Relaxed surfaces of C3W2Be2 (P63/mmc)

Miller indices refer to the conventional cell with roughly a = 3.0 Å, c = 16.0 Å. A slab's termination, or an adsorbate's site, needn't be the most stable one. Unless it was free, the lattice is the bulk crystal's, which may come from another functional.

A (0001) slab (4 Be, 6 C and 4 W atoms), relaxed in r2SCAN:
14
Lattice="2.9645 0 0 -1.4822 2.5673 0 0 0 29.4824" pbc="T T F"
Be 0 1.712 7.456
C 1.482 0.856 7.909
W 0 0 9.33
C 1.482 0.856 10.732
W 0 0 12.123
C 1.482 0.856 13.525
Be 0 1.712 14.086
Be 1.482 0.856 15.397
C 0 1.712 15.957
W 0 0 17.359
C 0 1.712 18.751
W 0 0 20.153
C 0 1.712 21.574
Be 1.482 0.856 22.026
